Relaxed structures: P6422 TaSi2(10-10) on P42/mnm ZnF2(110)

2 cells of TaSi2(10-10) on 3 of ZnF2(110), with [0001] along [1-10]; the film is strained by +1.1% and −1.5% in the plane and +0.1% along its normal. The learned potential PET-MAD placed the film on the substrate, for up to three pairs of terminations. DFT then relaxed up to 6 Å on each side of the interface, with the rest of the substrate held and the rest of the film rigid, and the same atoms of each slab alone.

The interface (72 F, 36 Si, 18 Ta and 36 Zn atoms), relaxed in r2SCAN+rVV10:
162
Lattice="0 6.6227 0 -9.3961 0 0 0 0 44.8" pbc="T T F"
F -9.395 6.622 6.657
F -6.263 6.622 6.657
F -3.131 6.622 6.657
Zn -7.828 0.003 7.794
Zn -4.696 0.003 7.794
Zn -1.564 0.003 7.794
F -7.826 2.089 7.813
F -4.694 2.089 7.813
F -1.562 2.089 7.813
F -7.828 4.542 7.826
F -4.696 4.542 7.826
F -1.564 4.542 7.826
Zn -9.392 3.315 8.028
Zn -6.26 3.315 8.028
Zn -3.128 3.315 8.028
F -6.264 0.009 9.229
F -3.132 0.009 9.229
F 0 0.009 9.229
F -6.263 3.308 9.993
F -3.131 3.308 9.993
F 0.001 3.308 9.993
Zn -9.395 -0.001 11.226
Zn -6.263 -0.001 11.226
Zn -3.131 -0.001 11.226
F -7.828 1.308 11.273
F -4.696 1.308 11.273
F -1.564 1.308 11.273
Zn -7.829 3.31 11.307
Zn -4.697 3.31 11.307
Zn -1.565 3.31 11.307
F -7.828 5.313 11.27
F -4.696 5.313 11.27
F -1.564 5.313 11.27
F -6.264 3.311 12.573
F -3.132 3.311 12.573
F 0 3.311 12.573
F -6.264 0 13.272
F -3.132 0 13.272
F 0 0 13.272
Zn -7.83 0 14.578
Zn -4.698 0 14.578
Zn -1.566 0 14.578
F -7.83 2.005 14.578
F -4.698 2.005 14.578
F -1.566 2.005 14.578
Zn -6.264 3.311 14.578
Zn -3.132 3.311 14.578
Zn 0 3.311 14.578
F -7.83 4.617 14.578
F -4.698 4.617 14.578
F -1.566 4.617 14.578
F -6.264 0 15.884
F -3.132 0 15.884
F 0 0 15.884
F -6.264 3.311 16.583
F -3.132 3.311 16.583
F 0 3.311 16.583
Zn -6.264 0 17.889
Zn -3.132 0 17.889
Zn 0 0 17.889
F -7.83 1.306 17.889
F -4.698 1.306 17.889
F -1.566 1.306 17.889
Zn -7.83 3.311 17.889
Zn -4.698 3.311 17.889
Zn -1.566 3.311 17.889
F -7.83 5.317 17.889
F -4.698 5.317 17.889
F -1.566 5.317 17.889
F -6.264 3.311 19.195
F -3.132 3.311 19.195
F 0 3.311 19.195
F -6.264 0 19.895
F -3.132 0 19.895
F 0 0 19.895
F -7.863 2 21.104
F -4.715 2.018 21.116
Zn -3.163 3.296 21.121
Zn -6.299 3.259 21.213
Zn -9.328 3.372 21.191
F -7.777 4.625 21.15
F -1.589 4.554 21.24
Zn -4.781 6.616 21.2
Zn -1.519 6.604 21.202
Zn -7.805 0.008 21.338
F -4.724 4.582 21.324
F -1.517 2.041 21.438
F -3.186 6.621 22.384
F -9.385 6.442 22.49
F -6.252 0.193 22.565
F -3.302 2.99 23.138
F -9.101 3.2 23.253
F -6.442 3.233 23.25
Zn -1.499 2.805 23.822
F -1.514 0.857 24.123
F -1.703 4.86 24.088
Zn -4.788 3.444 24.232
F -4.808 5.386 24.256
Zn -3.071 6.265 24.299
F -7.829 5.356 24.358
Zn -0.236 6.078 24.887
Zn -7.859 3.373 24.965
F -8.198 1.213 25.159
F -3.829 1.229 25.198
Zn -6.433 6.416 25.241
F -5.824 2.574 25.595
F -0.951 2.718 25.657
F -3.402 3.921 25.888
Ta -9.304 1.618 27.049
Ta -4.667 1.539 27.081
Si -0.816 5.908 27.345
Si -8.128 3.826 27.465
Si -3.451 3.754 27.611
Si -5.792 6.033 27.567
Si -2.262 1.559 28.154
Si -6.99 1.604 28.258
Ta -1.054 3.798 28.926
Ta -3.465 5.985 28.945
Ta -5.755 3.8 28.955
Ta -8.133 6 28.993
Si -9.312 1.586 29.758
Si -4.609 1.582 29.772
Si -8.183 3.779 30.343
Si -1.046 6.006 30.32
Si -3.482 3.781 30.364
Si -5.731 6.008 30.363
Ta -6.963 1.584 31.042
Ta -2.262 1.579 31.018
Si -5.73 3.799 31.645
Si -1.033 3.803 31.631
Si -3.482 5.99 31.644
Si -8.192 5.989 31.658
Si -9.319 1.583 32.34
Si -4.61 1.579 32.344
Ta -8.134 3.794 33.083
Ta -3.436 3.794 33.083
Ta -5.786 5.987 33.085
Ta -1.088 5.987 33.085
Si -6.962 1.579 33.846
Si -2.264 1.579 33.846
Si -5.828 3.768 34.464
Si -1.13 3.768 34.464
Si -8.093 6.013 34.463
Si -3.395 6.013 34.463
Ta -9.312 1.578 35.113
Ta -4.614 1.578 35.113
Si -8.061 3.805 35.735
Si -3.363 3.805 35.735
Si -5.862 5.974 35.739
Si -1.164 5.974 35.739
Si -6.96 1.578 36.532
Si -2.262 1.578 36.532
Ta -5.724 3.79 37.165
Ta -1.026 3.79 37.165
Ta -8.195 5.985 37.163
Ta -3.497 5.985 37.163
Si -9.311 1.574 37.878
Si -4.613 1.574 37.878
Si -7.971 3.569 38.316
Si -3.273 3.569 38.316
Si -5.952 6.199 38.326
Si -1.254 6.199 38.326

The strained slab of P6422 TaSi2(10-10) alone (36 Si and 18 Ta atoms), relaxed in r2SCAN+rVV10:
54
Lattice="0 6.6227 0 -9.3961 0 0 0 0 25.6" pbc="T T F"
Ta -9.344 1.597 7.184
Ta -4.646 1.597 7.184
Si -8.29 3.812 7.528
Si -3.591 3.811 7.529
Si -5.708 6.008 7.531
Si -1.011 6.007 7.53
Si -6.995 1.593 8.223
Si -2.297 1.593 8.223
Ta -5.842 3.802 8.975
Ta -1.144 3.802 8.975
Ta -8.152 6.011 8.974
Ta -3.454 6.011 8.975
Si -9.345 1.596 9.79
Si -4.647 1.596 9.79
Si -8.235 3.79 10.353
Si -3.537 3.79 10.353
Si -5.758 6.024 10.354
Si -1.06 6.024 10.354
Ta -6.997 1.596 11.06
Ta -2.299 1.596 11.06
Si -5.775 3.818 11.679
Si -1.077 3.818 11.679
Si -8.218 5.995 11.678
Si -3.52 5.995 11.678
Si -9.346 1.595 12.38
Si -4.648 1.595 12.38
Ta -8.17 3.81 13.113
Ta -3.472 3.81 13.113
Ta -5.822 6.003 13.115
Ta -1.124 6.003 13.115
Si -6.997 1.595 13.876
Si -2.3 1.595 13.876
Si -5.864 3.784 14.495
Si -1.166 3.784 14.495
Si -8.129 6.029 14.493
Si -3.431 6.029 14.493
Ta -9.348 1.594 15.143
Ta -4.65 1.594 15.143
Si -8.097 3.821 15.765
Si -3.399 3.821 15.765
Si -5.898 5.991 15.77
Si -1.2 5.991 15.77
Si -6.996 1.594 16.562
Si -2.298 1.594 16.562
Ta -5.761 3.807 17.195
Ta -1.062 3.807 17.195
Ta -8.231 6.001 17.194
Ta -3.533 6.001 17.194
Si -9.347 1.59 17.908
Si -4.649 1.59 17.908
Si -8.007 3.585 18.347
Si -3.308 3.585 18.347
Si -5.988 6.215 18.356
Si -1.29 6.215 18.356

The interface (72 F, 36 Si, 18 Ta and 36 Zn atoms), relaxed in r2SCAN+rVV10:
162
Lattice="0 6.6227 0 -9.3961 0 0 0 0 46.08" pbc="T T F"
F -9.395 6.622 7.003
F -6.263 6.622 7.003
F -3.131 6.622 7.003
Zn -7.828 0.003 8.14
Zn -4.696 0.003 8.14
Zn -1.564 0.003 8.14
F -7.826 2.089 8.159
F -4.694 2.089 8.159
F -1.562 2.089 8.159
F -7.828 4.542 8.171
F -4.696 4.542 8.171
F -1.564 4.542 8.171
Zn -9.392 3.315 8.374
Zn -6.26 3.315 8.374
Zn -3.128 3.315 8.374
F -6.264 0.009 9.575
F -3.132 0.009 9.575
F 0 0.009 9.575
F -6.263 3.308 10.339
F -3.131 3.308 10.339
F 0.001 3.308 10.339
Zn -9.395 -0.001 11.571
Zn -6.263 -0.001 11.571
Zn -3.131 -0.001 11.571
F -7.828 1.308 11.619
F -4.696 1.308 11.619
F -1.564 1.308 11.619
F -7.828 5.313 11.616
F -4.696 5.313 11.616
F -1.564 5.313 11.616
Zn -7.829 3.31 11.652
Zn -4.697 3.31 11.652
Zn -1.565 3.31 11.652
F -6.264 3.311 12.918
F -3.132 3.311 12.918
F 0 3.311 12.918
F -6.264 0 13.618
F -3.132 0 13.618
F 0 0 13.618
Zn -7.83 0 14.924
Zn -4.698 0 14.924
Zn -1.566 0 14.924
F -7.83 2.005 14.924
F -4.698 2.005 14.924
F -1.566 2.005 14.924
Zn -6.264 3.311 14.924
Zn -3.132 3.311 14.924
Zn 0 3.311 14.924
F -7.83 4.617 14.924
F -4.698 4.617 14.924
F -1.566 4.617 14.924
F -6.264 0 16.23
F -3.132 0 16.23
F 0 0 16.23
F -6.264 3.311 16.929
F -3.132 3.311 16.929
F 0 3.311 16.929
Zn -6.264 0 18.235
Zn -3.132 0 18.235
Zn 0 0 18.235
F -7.83 1.306 18.235
F -4.698 1.306 18.235
F -1.566 1.306 18.235
Zn -7.83 3.311 18.235
Zn -4.698 3.311 18.235
Zn -1.566 3.311 18.235
F -7.83 5.317 18.235
F -4.698 5.317 18.235
F -1.566 5.317 18.235
F -6.264 3.311 19.541
F -3.132 3.311 19.541
F 0 3.311 19.541
F -6.264 0 20.24
F -3.132 0 20.24
F 0 0 20.24
Zn -4.656 0.008 21.545
F -7.837 2.011 21.498
F -1.584 2.005 21.538
Zn -6.276 3.307 21.501
Zn -3.132 3.316 21.526
Zn -0.007 3.318 21.471
Zn -7.878 0.009 21.555
F -4.693 2.033 21.552
F -7.828 4.623 21.559
F -4.705 4.602 21.608
F -1.581 4.626 21.582
Zn -1.589 0.01 21.722
F -6.259 0.092 22.779
F -3.185 0.056 22.925
F -9.391 0.057 22.986
F -9.389 3.202 23.421
F -6.313 3.203 23.508
F -3.101 3.227 23.575
Zn -1.466 3.243 24.722
Zn -7.892 3.274 24.724
Zn -4.723 3.285 24.658
F -4.784 5.216 24.725
F -7.716 5.278 24.702
Zn -6.241 6.608 24.722
F -1.655 5.275 24.829
F -7.699 1.29 24.947
F -1.652 1.242 25.015
F -4.786 1.384 24.993
Zn -0.004 6.522 25.172
Zn -3.169 6.542 25.379
F -9.352 3.335 26.004
F -6.407 3.49 26.215
F -2.734 3.36 26.338
Si -8.998 6.332 27.593
Si -4.159 6.256 27.66
Si -6.727 3.591 27.914
Si -2.22 3.603 27.957
Si -5.425 1.604 28.504
Si -0.814 1.63 28.476
Ta -9.067 3.95 29.123
Ta -6.668 5.993 29.129
Ta -4.407 3.923 29.244
Ta -1.944 6.007 29.199
Si -7.867 1.649 29.684
Si -3.142 1.657 29.739
Si -8.968 6.112 30.517
Si -4.274 6.121 30.535
Si -6.786 3.85 30.588
Si -2.079 3.858 30.609
Ta -5.518 1.663 31.229
Ta -0.826 1.657 31.221
Si -9.008 3.888 31.817
Si -6.741 6.081 31.828
Si -4.31 3.881 31.863
Si -2.04 6.083 31.856
Si -7.876 1.668 32.489
Si -3.177 1.667 32.505
Ta -6.698 3.882 33.28
Ta -2 3.882 33.28
Ta -9.048 6.075 33.282
Ta -4.35 6.075 33.282
Si -5.526 1.667 34.038
Si -0.828 1.667 34.038
Si -9.102 3.877 34.684
Si -4.404 3.877 34.684
Si -6.644 6.08 34.68
Si -1.946 6.08 34.68
Ta -7.876 1.664 35.304
Ta -3.178 1.664 35.304
Si -6.662 3.871 36.006
Si -1.964 3.871 36.006
Si -9.088 6.083 36.004
Si -4.39 6.083 36.004
Si -5.522 1.669 36.564
Si -0.825 1.669 36.564
Ta -9.05 3.871 37.382
Ta -4.352 3.871 37.382
Ta -6.698 6.088 37.38
Ta -2 6.088 37.38
Si -7.878 1.666 38.165
Si -3.18 1.666 38.165
Si -6.605 3.917 38.828
Si -1.907 3.917 38.828
Si -9.149 6.029 38.837
Si -4.451 6.029 38.837
Ta -5.532 1.66 39.152
Ta -0.834 1.66 39.152

The strained slab of P6422 TaSi2(10-10) alone (36 Si and 18 Ta atoms), relaxed in r2SCAN+rVV10:
54
Lattice="0 6.6227 0 -9.3961 0 0 0 0 25.6" pbc="T T F"
Si -7.101 3.553 7.169
Si -2.403 3.554 7.168
Si -9.188 6.241 7.169
Si -4.49 6.241 7.168
Si -5.796 1.586 7.698
Si -1.098 1.586 7.698
Ta -9.369 3.812 8.357
Ta -4.671 3.812 8.357
Ta -6.92 5.981 8.357
Ta -2.222 5.981 8.357
Si -8.145 1.585 9.05
Si -3.447 1.585 9.05
Si -7.033 3.778 9.749
Si -2.335 3.778 9.749
Si -9.256 6.015 9.75
Si -4.558 6.015 9.75
Ta -5.796 1.585 10.459
Ta -1.098 1.585 10.459
Si -9.271 3.789 11.055
Si -4.572 3.789 11.055
Si -7.019 6.003 11.055
Si -2.321 6.003 11.055
Si -8.145 1.585 11.726
Si -3.447 1.585 11.726
Ta -6.969 3.799 12.485
Ta -2.271 3.799 12.485
Ta -9.319 5.993 12.487
Ta -4.622 5.993 12.487
Si -5.797 1.584 13.243
Si -1.099 1.584 13.243
Si -9.374 3.794 13.888
Si -4.676 3.794 13.888
Si -6.915 5.998 13.884
Si -2.217 5.998 13.884
Ta -8.147 1.582 14.509
Ta -3.449 1.582 14.509
Si -6.933 3.789 15.21
Si -2.235 3.789 15.21
Si -9.359 6 15.209
Si -4.661 6 15.209
Si -5.794 1.586 15.769
Si -1.096 1.586 15.769
Ta -9.321 3.789 16.586
Ta -4.623 3.789 16.586
Ta -6.969 6.005 16.584
Ta -2.271 6.005 16.584
Si -8.149 1.583 17.369
Si -3.451 1.583 17.369
Si -6.876 3.835 18.033
Si -2.178 3.835 18.033
Si -4.722 5.946 18.041
Si -0.024 5.946 18.041
Ta -5.803 1.577 18.357
Ta -1.105 1.577 18.357
